Relaxed crystal structures

MoAlSi (I4mm), relaxed in r2SCAN:
{"group": "I4mm", "cell": {"a": 3.203, "c": 8.351}, "sites": [["Mo", "2a", 0, 0, 0], ["Al", "2a", 0, 0, 0.3232], ["Si", "2a", 0, 0, 0.6511]]}

TcAlSi (I4mm), relaxed in r2SCAN:
{"group": "I4mm", "cell": {"a": 3.15, "c": 8.07}, "sites": [["Tc", "2a", 0, 0, 0], ["Al", "2a", 0, 0, 0.3258], ["Si", "2a", 0, 0, 0.6495]]}

MoAlSi (C2), relaxed in r2SCAN:
{"group": "C2", "cell": {"a": 4.719, "b": 8.2, "c": 6.589, "beta": 90.4}, "sites": [["Mo", "2a", 0, 0, 0], ["Si", "2a", 0, 0.3369, 0], ["Al", "2a", 0, 0.6631, 0], ["Mo", "4c", 0.2481, 0.2598, 0.3321], ["Al", "4c", 0.2465, 0.5866, 0.3409], ["Si", "4c", 0.2538, 0.9212, 0.3273]]}
